Relaxed crystal structures

FeTa3N6 (Amm2), relaxed in r2SCAN:
{"group": "Amm2", "cell": {"a": 10.094, "b": 8.912, "c": 5.126}, "sites": [["Fe", "4c", 0.2493, 0, 0], ["Ta", "2a", 0, 0, 0.0121], ["Ta", "2b", 0.5, 0, 0.0257], ["Ta", "8f", 0.2499, 0.1662, 0.5335], ["N", "4c", 0.1334, 0, 0.6856], ["N", "4c", 0.3586, 0, 0.3243], ["N", "8f", 0.1391, 0.1559, 0.1595], ["N", "8f", 0.3649, 0.1562, 0.8542]]}

FeTa3N6 (Pna21), relaxed in r2SCAN:
{"group": "Pna2_1", "cell": {"a": 5.226, "b": 9.091, "c": 9.843}, "sites": [["Ta", "4a", 0.196, 0.1459, 0.5807], ["Ta", "4a", 0.6874, 0.0461, 0.8079], ["Ta", "4a", 0.8071, 0.1594, 0.3051], ["Fe", "4a", 0.1787, 0.1607, 0.0057], ["N", "4a", 0.9909, 0.3273, 0.4353], ["N", "4a", 0.5189, 0.4871, 0.4369], ["N", "4a", 0.647, 0.9968, 0.2012], ["N", "4a", 0.157, 0.1636, 0.2069], ["N", "4a", 0.8525, 0.1721, 0.6754], ["N", "4a", 0.5126, 0.1712, 0.9401]]}

FeTa3N6 (Ia-3), relaxed in r2SCAN:
{"group": "Ia-3", "cell": {"a": 9.688}, "sites": [["Fe", "8b", 0.25, 0.25, 0.25], ["Ta", "24d", 0.9644, 0, 0.25], ["N", "48e", 0.3964, 0.1522, 0.3793]]}

FeTa3N6 (Pnma), relaxed in r2SCAN:
{"group": "Pbnm", "cell": {"a": 4.996, "b": 10.455, "c": 8.954}, "sites": [["Ta", "8d", 0.9691, 0.6313, 0.4361], ["Ta", "4c", 0.9704, 0.9149, 0.25], ["Fe", "4c", 0.428, 0.7195, 0.25], ["N", "4c", 0.8029, 0.7146, 0.25], ["N", "4c", 0.2639, 0.5553, 0.25], ["N", "8d", 0.223, 0.7958, 0.0877], ["N", "8d", 0.716, 0.9606, 0.0863]]}

FeTa3N6 (P-1), relaxed in r2SCAN:
{"group": "P-1", "cell": {"a": 3.826, "b": 5.476, "c": 50.415, "alpha": 88.5, "beta": 87.89, "gamma": 69.66}, "sites": [["Fe", "2i", 0.0439, 0.4902, 0.4597], ["Fe", "2i", 0.2786, 0.791, 0.5812], ["Fe", "2i", 0.3177, 0.9256, 0.4509], ["Fe", "2i", 0.3672, 0.7831, 0.504], ["Ta", "2i", 0.0011, 0.6875, 0.3204], ["Ta", "2i", 0.0303, 0.3204, 0.6014], ["Ta", "2i", 0.0532, 0.7068, 0.1931], ["Ta", "2i", 0.0856, 0.7178, 0.1149], ["Ta", "2i", 0.0893, 0.573, 0.2567], ["Ta", "2i", 0.1384, 0.7357, 0.9878], ["Ta", "2i", 0.1708, 0.7468, 0.9096], ["Ta", "2i", 0.1743, 0.6019, 0.0513], ["Ta", "2i", 0.2237, 0.7646, 0.7824], ["Ta", "2i", 0.2561, 0.7761, 0.7042], ["Ta", "2i", 0.2594, 0.6309, 0.846], ["Ta", "2i", 0.3407, 0.6641, 0.6404], ["N", "2i", 0.0146, 0.8952, 0.0783], ["N", "2i", 0.0369, 0.9028, 0.0244], ["N", "2i", 0.0485, 0.1261, 0.7702], ["N", "2i", 0.0691, 0.1344, 0.7162], ["N", "2i", 0.0879, 0.4768, 0.36], ["N", "2i", 0.0998, 0.9242, 0.873], ["N", "2i", 0.122, 0.9318, 0.819], ["N", "2i", 0.1324, 0.1704, 0.563], ["N", "2i", 0.1594, 0.267, 0.4286], ["N", "2i", 0.1718, 0.5069, 0.154], ["N", "2i", 0.1821, 0.9776, 0.6154], ["N", "2i", 0.1848, 0.3458, 0.2928], ["N", "2i", 0.1877, 0.9532, 0.6678], ["N", "2i", 0.1944, 0.1354, 0.4837], ["N", "2i", 0.2149, 0.3557, 0.2206], ["N", "2i", 0.257, 0.5359, 0.9487], ["N", "2i", 0.2702, 0.3745, 0.0874], ["N", "2i", 0.3001, 0.3847, 0.0153], ["N", "2i", 0.3422, 0.5648, 0.7433], ["N", "2i", 0.3554, 0.4035, 0.882], ["N", "2i", 0.3854, 0.4136, 0.8099], ["N", "2i", 0.4399, 0.4333, 0.6764], ["N", "2i", 0.466, 0.451, 0.6031], ["N", "2i", 0.4811, 0.5686, 0.4718]]}

FeN (P63/mmc), relaxed in r2SCAN:
{"group": "P6_3/mmc", "cell": {"a": 3.389, "c": 4.33}, "sites": [["Fe", "2c", "1/3", "2/3", 0.25], ["N", "2d", "1/3", "2/3", 0.75]]}

FeTa3N6 (P1), relaxed in r2SCAN:
{"group": "P1", "cell": {"a": 3.842, "b": 5.49, "c": 50.184, "alpha": 89.51, "beta": 92.1, "gamma": 69.38}, "sites": [["Ta", "1a", 0.8029, 0.3942, 0.0513], ["Ta", "1a", 0.1439, 0.7282, 0.0872], ["Ta", "1a", 0.8926, 0.2573, 0.1139], ["Ta", "1a", 0.2422, 0.5954, 0.152], ["Ta", "1a", 0.9376, 0.2423, 0.1916], ["Ta", "1a", 0.2176, 0.704, 0.216], ["Ta", "1a", 0.9122, 0.3538, 0.2553], ["Ta", "1a", 0.2635, 0.6876, 0.2944], ["Ta", "1a", 1.0128, 0.2142, 0.3191], ["Ta", "1a", 0.3645, 0.5473, 0.3583], ["Ta", "1a", 1.0596, 0.1958, 0.3974], ["Ta", "1a", 0.3395, 0.6581, 0.4221], ["Ta", "1a", 1.0341, 0.3075, 0.4612], ["Ta", "1a", 0.3854, 0.6415, 0.5004], ["Ta", "1a", 1.1346, 0.1682, 0.525], ["Ta", "1a", 0.4864, 0.5012, 0.5642], ["Ta", "1a", 1.1815, 0.1497, 0.6034], ["Ta", "1a", 0.4614, 0.612, 0.628], ["Ta", "1a", 1.1559, 0.2615, 0.6672], ["Ta", "1a", 0.5073, 0.5952, 0.7064], ["Ta", "1a", 1.2566, 0.1218, 0.7309], ["Ta", "1a", 0.6086, 0.4542, 0.7702], ["Ta", "1a", 1.3026, 0.1046, 0.8092], ["Ta", "1a", 0.5788, 0.5748, 0.8342], ["Fe", "1a", 0.2667, 0.2328, 0.868], ["Fe", "1a", 0.5807, 0.6389, 0.9044], ["Fe", "1a", 0.8558, 1.0882, 0.9026], ["Fe", "1a", 0.2813, 0.2657, 0.9347], ["Fe", "1a", 0.0403, 0.7608, 0.954], ["Fe", "1a", 0.8018, 0.269, 0.9771], ["Fe", "1a", 1.2325, 0.4475, 1.0108], ["Fe", "1a", 0.4843, 0.8909, 1.0024], ["N", "1a", 0.6967, 0.5119, 0.0102], ["N", "1a", 0.9724, -0.0862, -0.0112], ["N", "1a", 0.2118, 0.5622, 0.0506], ["N", "1a", 0.9463, 0.097, 0.0761], ["N", "1a", 0.7033, 0.611, 0.0857], ["N", "1a", 0.3323, 0.3801, 0.1159], ["N", "1a", 0.0811, 0.8977, 0.1252], ["N", "1a", 0.8108, 0.4577, 0.152], ["N", "1a", 0.1091, 0.8854, 0.1793], ["N", "1a", 0.3755, 0.3629, 0.1883], ["N", "1a", 0.7795, 0.5836, 0.219], ["N", "1a", 1.0455, 0.0615, 0.2282], ["N", "1a", 0.3439, 0.4897, 0.2552], ["N", "1a", 1.077, 0.0501, 0.2823], ["N", "1a", 0.8219, 0.5683, 0.2914], ["N", "1a", 0.4543, 0.3335, 0.322], ["N", "1a", 0.1993, 0.8515, 0.3311], ["N", "1a", 0.9327, 0.4113, 0.3582], ["N", "1a", 0.2317, 0.8388, 0.3852], ["N", "1a", 0.4975, 0.3164, 0.3944], ["N", "1a", 0.9014, 0.5375, 0.4249], ["N", "1a", 1.1671, 0.0154, 0.4341], ["N", "1a", 0.4658, 0.4436, 0.4611], ["N", "1a", 1.1989, 0.0039, 0.4882], ["N", "1a", 0.9438, 0.5222, 0.4973], ["N", "1a", 0.5762, 0.2874, 0.5279], ["N", "1a", 0.3212, 0.8054, 0.5371], ["N", "1a", 1.0546, 0.3651, 0.5641], ["N", "1a", 0.3536, 0.7927, 0.5912], ["N", "1a", 0.6194, 0.2703, 0.6003], ["N", "1a", 1.0232, 0.4914, 0.6309], ["N", "1a", 1.289, -0.0307, 0.6401], ["N", "1a", 0.5876, 0.3975, 0.6671], ["N", "1a", 1.3208, -0.0423, 0.6942], ["N", "1a", 1.0656, 0.476, 0.7033], ["N", "1a", 0.698, 0.2412, 0.7339], ["N", "1a", 0.443, 0.7593, 0.7431], ["N", "1a", 1.1762, 0.3193, 0.77], ["N", "1a", 0.4749, 0.7475, 0.7971], ["N", "1a", 0.7393, 0.2281, 0.8063], ["N", "1a", 1.1409, 0.4535, 0.8368], ["N", "1a", 1.4072, -0.0702, 0.8457], ["N", "1a", 0.7, 0.372, 0.8751], ["N", "1a", 0.3825, 1.0332, 0.9009], ["N", "1a", 0.101, 0.6126, 0.9184], ["N", "1a", 0.8593, 0.1164, 0.9405], ["N", "1a", 1.2229, 0.4194, 0.9702], ["N", "1a", 0.3505, 0.1364, 1.0273]]}

FeTa3N6 (Cm), relaxed in r2SCAN:
{"group": "Cm", "cell": {"a": 10.395, "b": 3.897, "c": 6.905, "beta": 95.2}, "sites": [["Ta", "2a", 0.8796, 0, 0.091], ["Ta", "2a", 0.1355, 0, 0.8945], ["Ta", "2a", 0.7924, 0, 0.6387], ["Fe", "2a", 0.2257, 0, 0.3186], ["N", "2a", 0.3246, 0, 0.0746], ["N", "2a", 0.6894, 0, 0.8762], ["N", "2a", 0.0639, 0, 0.1567], ["N", "2a", 0.9529, 0, 0.7911], ["N", "2a", 0.7944, 0, 0.3457], ["N", "2a", 0.2297, 0, 0.6161]]}

FeTa3N6 (Cm), relaxed in r2SCAN:
{"group": "Cm", "cell": {"a": 10.198, "b": 3.867, "c": 43.713, "beta": 92.82}, "sites": [["Ta", "2a", 0.1378, 0, 0.0138], ["Ta", "2a", 0.8165, 0, 0.0588], ["Ta", "2a", 0.1561, 0, 0.1037], ["Ta", "2a", 0.8947, 0, 0.132], ["Ta", "2a", 0.2351, 0, 0.177], ["Ta", "2a", 0.9142, 0, 0.222], ["Ta", "2a", 0.1877, 0, 0.2501], ["Ta", "2a", 0.8663, 0, 0.2953], ["Ta", "2a", 0.2054, 0, 0.3396], ["Ta", "2a", 0.9457, 0, 0.3693], ["Ta", "2a", 0.8644, 0, 0.9855], ["Ta", "2a", 0.1851, 0, 0.9406], ["Ta", "2a", 0.8448, 0, 0.8956], ["Ta", "2a", 0.1062, 0, 0.8673], ["Ta", "2a", 0.7665, 0, 0.8223], ["Ta", "2a", 0.0879, 0, 0.7774], ["Ta", "2a", 0.8144, 0, 0.749], ["Ta", "2a", 0.1349, 0, 0.7041], ["Ta", "2a", 0.7943, 0, 0.6591], ["Ta", "2a", 0.0581, 0, 0.631], ["Ta", "2a", 0.7222, 0, 0.5856], ["Fe", "2a", 0.2825, 0, 0.4071], ["Fe", "2a", 0.7154, 0, 0.4437], ["Fe", "2a", 0.9924, 0, 0.4523], ["Fe", "2a", 0.3314, 0, 0.4827], ["Fe", "2a", 0.6385, 0, 0.5065], ["Fe", "2a", 0.044, 0, 0.5476], ["Fe", "2a", 0.3597, 0, 0.54], ["N", "2a", 0.6966, 0, 0.017], ["N", "2a", 0.9598, 0, 0.0276], ["N", "2a", 0.2498, 0, 0.0586], ["N", "2a", 0.9725, 0, 0.0897], ["N", "2a", 0.7136, 0, 0.1002], ["N", "2a", 0.3373, 0, 0.1353], ["N", "2a", 0.0785, 0, 0.1458], ["N", "2a", 0.8017, 0, 0.1768], ["N", "2a", 0.0919, 0, 0.2079], ["N", "2a", 0.3554, 0, 0.2184], ["N", "2a", 0.7465, 0, 0.2535], ["N", "2a", 0.0099, 0, 0.2641], ["N", "2a", 0.2998, 0, 0.2949], ["N", "2a", 0.0216, 0, 0.3263], ["N", "2a", 0.7645, 0, 0.3367], ["N", "2a", 0.388, 0, 0.3716], ["N", "2a", 0.1307, 0, 0.3817], ["N", "2a", 0.8698, 0, 0.4162], ["N", "2a", 0.1838, 0, 0.4438], ["N", "2a", 0.5138, 0, 0.4728], ["N", "2a", 0.8221, 0, 0.4811], ["N", "2a", 0.3055, 0, 0.982], ["N", "2a", 0.0421, 0, 0.9714], ["N", "2a", 0.7518, 0, 0.9404], ["N", "2a", 0.0286, 0, 0.9094], ["N", "2a", 0.2874, 0, 0.8988], ["N", "2a", 0.6637, 0, 0.8637], ["N", "2a", 0.9226, 0, 0.8532], ["N", "2a", 0.1998, 0, 0.8222], ["N", "2a", 0.9099, 0, 0.7912], ["N", "2a", 0.6466, 0, 0.7806], ["N", "2a", 0.2555, 0, 0.7455], ["N", "2a", 0.9921, 0, 0.735], ["N", "2a", 0.7021, 0, 0.7039], ["N", "2a", 0.9788, 0, 0.6729], ["N", "2a", 0.2383, 0, 0.6625], ["N", "2a", 0.6146, 0, 0.6278], ["N", "2a", 0.8739, 0, 0.6164], ["N", "2a", 0.1593, 0, 0.5868], ["N", "2a", 0.8525, 0, 0.5522], ["N", "2a", 0.552, 0, 0.5474], ["N", "2a", 0.1975, 0, 0.517]]}

CrTa3N6 (Ia-3), relaxed in r2SCAN:
{"group": "Ia-3", "cell": {"a": 9.659}, "sites": [["Cr", "8b", 0.25, 0.25, 0.25], ["Ta", "24d", 0.9616, 0, 0.25], ["N", "48e", 0.3946, 0.1534, 0.3791]]}

CrTa3N6 (P-1), relaxed in r2SCAN:
{"group": "P-1", "cell": {"a": 3.964, "b": 5.384, "c": 48.494, "alpha": 90.45, "beta": 87.86, "gamma": 68.36}, "sites": [["Cr", "2i", -0.0095, 0.5855, 0.4722], ["Cr", "2i", 0.376, 0.6258, 0.5657], ["Cr", "2i", 0.2855, 1.0011, 0.4518], ["Cr", "2i", 0.3486, 0.8014, 0.5097], ["Ta", "2i", -0.0502, 0.7978, 0.331], ["Ta", "2i", 0.0943, 0.1862, 0.5892], ["Ta", "2i", 0.0222, 0.7734, 0.1994], ["Ta", "2i", 0.068, 0.7554, 0.1189], ["Ta", "2i", 0.0494, 0.6592, 0.2652], ["Ta", "2i", 0.1427, 0.726, 0.9872], ["Ta", "2i", 0.1884, 0.708, 0.9067], ["Ta", "2i", 0.1702, 0.6111, 0.053], ["Ta", "2i", 0.2634, 0.6783, 0.775], ["Ta", "2i", 0.3092, 0.6604, 0.6945], ["Ta", "2i", 0.2907, 0.5638, 0.8409], ["Ta", "2i", 0.4014, 0.5355, 0.628], ["N", "2i", 0.0017, 0.9228, 0.0808], ["N", "2i", 0.0332, 0.9104, 0.0253], ["N", "2i", 0.0875, 0.0419, 0.7625], ["N", "2i", 0.1178, 0.0314, 0.7069], ["N", "2i", 0.03, 0.6004, 0.3722], ["N", "2i", 0.1222, 0.8754, 0.8686], ["N", "2i", 0.1537, 0.863, 0.8131], ["N", "2i", 0.2003, 0.0259, 0.5485], ["N", "2i", 0.1214, 0.3834, 0.4368], ["N", "2i", 0.148, 0.5588, 0.1591], ["N", "2i", 0.2601, 0.8314, 0.6025], ["N", "2i", 0.1405, 0.4427, 0.3026], ["N", "2i", 0.2428, 0.8298, 0.6567], ["N", "2i", 0.1563, 0.1846, 0.489], ["N", "2i", 0.1827, 0.4269, 0.2278], ["N", "2i", 0.2685, 0.5113, 0.947], ["N", "2i", 0.2607, 0.3961, 0.0904], ["N", "2i", 0.3032, 0.3794, 0.0157], ["N", "2i", 0.389, 0.4641, 0.7348], ["N", "2i", 0.3812, 0.3487, 0.8782], ["N", "2i", 0.4238, 0.3319, 0.8035], ["N", "2i", 0.5003, 0.3043, 0.6659], ["N", "2i", 0.549, 0.2777, 0.5875], ["N", "2i", 0.4884, 0.5917, 0.4728]]}

FeTa3N6 (Pcca), relaxed in r2SCAN:
{"group": "Pcca", "cell": {"a": 9.747, "b": 9.635, "c": 9.729}, "sites": [["Fe", "4c", 0, 0.964, 0.25], ["Fe", "4d", 0.25, 0, 0.9687], ["Ta", "4c", 0, 0.4606, 0.25], ["Ta", "4e", 0.25, 0.5, 0.54], ["Ta", "8f", 0.9601, 0.2437, -0.001], ["Ta", "8f", 0.2538, 0.2315, 0.2532], ["N", "8f", 0.1536, 0.3959, 0.382], ["N", "8f", 0.3929, 0.3798, 0.1566], ["N", "8f", 0.3829, 0.1645, 0.3942], ["N", "8f", 0.6597, 0.8932, 0.8834], ["N", "8f", 0.8941, 0.8804, 0.6557], ["N", "8f", 0.8808, 0.6535, 0.8922]]}

FeTa3N6 (Ia-3), relaxed in r2SCAN+rVV10:
{"group": "Ia-3", "cell": {"a": 9.668}, "sites": [["Fe", "8b", 0.25, 0.25, 0.25], ["Ta", "24d", 0.9642, 0, 0.25], ["N", "48e", 0.3963, 0.1525, 0.3793]]}

FeTa3N6 (C2/m), relaxed in r2SCAN+rVV10:
{"group": "C2/m", "cell": {"a": 10.212, "b": 3.83, "c": 50.298, "beta": 94.7}, "sites": [["Fe", "4i", 0.031, 0, 0.0408], ["Fe", "4i", 0.2999, 0, 0.9195], ["Fe", "4i", 0.3078, 0, 0.0473], ["Fe", "4i", 0.3627, 0, 0.9966], ["Ta", "4i", 0.0041, 0, 0.1786], ["Ta", "4i", 0.0275, 0, 0.9002], ["Ta", "4i", 0.0552, 0, 0.3063], ["Ta", "4i", 0.0868, 0, 0.3847], ["Ta", "4i", 0.0921, 0, 0.2425], ["Ta", "4i", 0.1383, 0, 0.5123], ["Ta", "4i", 0.1699, 0, 0.5907], ["Ta", "4i", 0.1752, 0, 0.4485], ["Ta", "4i", 0.2214, 0, 0.7183], ["Ta", "4i", 0.2528, 0, 0.7966], ["Ta", "4i", 0.2583, 0, 0.6545], ["Ta", "4i", 0.34, 0, 0.8606], ["N", "4i", 0.0153, 0, 0.4215], ["N", "4i", 0.0371, 0, 0.4755], ["N", "4i", 0.046, 0, 0.7305], ["N", "4i", 0.0675, 0, 0.7845], ["N", "4i", 0.0903, 0, 0.139], ["N", "4i", 0.0984, 0, 0.6275], ["N", "4i", 0.1202, 0, 0.6815], ["N", "4i", 0.1307, 0, 0.9375], ["N", "4i", 0.1538, 0, 0.071], ["N", "4i", 0.1731, 0, 0.3455], ["N", "4i", 0.1815, 0, 0.8333], ["N", "4i", 0.1891, 0, 0.016], ["N", "4i", 0.1886, 0, 0.2063], ["N", "4i", 0.1938, 0, 0.8855], ["N", "4i", 0.218, 0, 0.2788], ["N", "4i", 0.2563, 0, 0.5515], ["N", "4i", 0.2718, 0, 0.4123], ["N", "4i", 0.3011, 0, 0.4847], ["N", "4i", 0.3393, 0, 0.7575], ["N", "4i", 0.3549, 0, 0.6183], ["N", "4i", 0.3842, 0, 0.6907], ["N", "4i", 0.4378, 0, 0.8245], ["N", "4i", 0.4619, 0, 0.8983], ["N", "4i", 0.4818, 0, 0.0278]]}

FeTa3N6 (P-1), relaxed in r2SCAN:
{"group": "P-1", "cell": {"a": 3.817, "b": 5.481, "c": 25.391, "alpha": 95.95, "beta": 90.03, "gamma": 110.33}, "sites": [["Fe", "2i", 0.0118, 0.4648, 0.4259], ["Fe", "2i", 0.3627, 0.2224, 0.5093], ["Ta", "2i", 0.0829, 0.6664, 0.8193], ["Ta", "2i", 0.106, 0.7175, 0.6919], ["Ta", "2i", 0.1263, 0.7524, 0.9755], ["Ta", "2i", 0.1975, 0.8929, 0.2297], ["Ta", "2i", 0.2238, 0.9464, 0.1026], ["Ta", "2i", 0.242, 0.9757, 0.3862], ["N", "2i", 0.0208, 0.5452, 0.2534], ["N", "2i", 0.0601, 0.6203, 0.0487], ["N", "2i", 0.0759, 0.6193, 0.358], ["N", "2i", 0.0918, 0.6801, 0.1566], ["N", "2i", 0.1789, 0.8607, 0.4628], ["N", "2i", 0.1955, 0.8959, 0.6176], ["N", "2i", 0.207, 0.9147, 0.8975], ["N", "2i", 0.24, 0.9824, 0.7639], ["N", "2i", 0.3147, 0.1293, 0.0305], ["N", "2i", 0.3225, 0.141, 0.3088], ["N", "2i", 0.3544, 0.208, 0.1747], ["N", "2i", 0.4545, 0.4082, 0.4461]]}

FeTa3N6 (R-3), relaxed in r2SCAN+rVV10:
{"group": "R-3", "cell": {"a": 8.721, "c": 10.071}, "sites": [["Fe", "3a", 0, 0, 0], ["Fe", "3b", 0, 0, 0.5], ["Ta", "18f", 0.0409, 0.2636, 0.2043], ["N", "18f", 0.0197, 0.22, 0.399], ["N", "18f", 0.0299, 0.1849, 0.8743]]}
